Relaxed structures: Fm-3m SrO(100) on R-3m KPrO2(10-14)

2 cells of SrO(100) on 1 of KPrO2(10-14), with [011] along [1-210]; the film is strained by +3.0% and +0.2% in the plane and −0.6% along its normal. The learned potential PET-MAD placed the film on the substrate, for up to three pairs of terminations. DFT then relaxed up to 6 Å on each side of the interface, with the rest of the substrate held and the rest of the film rigid, and the same atoms of each slab alone.

The interface (7 K, 28 O, 7 Pr and 14 Sr atoms), relaxed in r2SCAN+rVV10:
56
Lattice="3.6471 0 0 0 7.5 0 0 0 48" pbc="T T F"
K 0.005 4.317 7.115
O 1.821 6.493 7.226
Pr 3.644 0.465 7.293
O 1.822 2.133 7.481
O 0.001 0.746 9.643
Pr 1.82 2.377 9.85
K 1.826 6.088 9.906
O 0 3.954 10.093
O 1.823 2.56 12.345
K 0 0.406 12.534
Pr 0 4.156 12.534
O 1.823 5.753 12.723
O 0 4.333 14.959
K 1.823 2.18 15.148
Pr 1.823 5.93 15.148
O 0 0.026 15.337
O 1.823 6.107 17.572
Pr 0 0.203 17.761
K 0 3.953 17.761
O 1.823 1.8 17.95
O 0.001 0.384 20.177
K 1.827 5.722 20.341
Pr 1.824 1.979 20.39
O 0.001 3.562 20.553
O 1.825 2.164 22.866
K 0.002 7.488 22.896
Pr 0.001 3.837 22.979
O 1.825 5.367 23.061
O 0.001 3.741 25.438
Sr 1.825 1.841 25.485
Sr 1.825 5.715 25.529
O 0.001 0.03 25.605
O 1.825 1.915 28.047
Sr 0.002 3.769 28.047
Sr 0.001 0.032 28.082
O 1.825 5.632 28.063
O 0.002 0.026 30.609
Sr 1.825 1.901 30.609
O 0.002 3.776 30.609
Sr 1.825 5.651 30.609
Sr 0.002 0.026 33.168
O 1.825 1.901 33.168
Sr 0.002 3.776 33.168
O 1.825 5.651 33.168
O 0.002 0.026 35.727
Sr 1.825 1.901 35.727
O 0.002 3.776 35.727
Sr 1.825 5.651 35.727
Sr 0.003 0.028 38.287
O 1.822 1.9 38.289
Sr 0.003 3.778 38.287
O 1.822 5.65 38.289
O 3.646 0.019 40.749
O 3.646 3.769 40.749
Sr 1.824 1.901 40.811
Sr 1.824 5.651 40.811

The strained slab of Fm-3m SrO(100) alone (14 O and 14 Sr atoms), relaxed in r2SCAN+rVV10:
28
Lattice="3.6471 0 0 0 7.5 0 0 0 28.8" pbc="T T F"
O 0.005 0.085 6.824
Sr 1.829 1.963 6.769
O 0.005 3.835 6.824
Sr 1.829 5.713 6.769
Sr 0.005 0.087 9.291
O 1.828 1.962 9.266
Sr 0.005 3.837 9.291
O 1.828 5.712 9.266
O 0.006 0.087 11.841
Sr 1.829 1.962 11.841
O 0.006 3.837 11.841
Sr 1.829 5.712 11.841
Sr 0.006 0.087 14.4
O 1.829 1.962 14.4
Sr 0.006 3.837 14.4
O 1.829 5.712 14.4
O 0.006 0.087 16.959
Sr 1.829 1.962 16.959
O 0.006 3.837 16.959
Sr 1.829 5.712 16.959
Sr 0.007 0.09 19.519
O 1.826 1.962 19.521
Sr 0.007 3.84 19.519
O 1.826 5.712 19.521
O 0.004 0.081 21.98
Sr 1.828 1.963 22.043
O 0.004 3.831 21.98
Sr 1.828 5.713 22.043
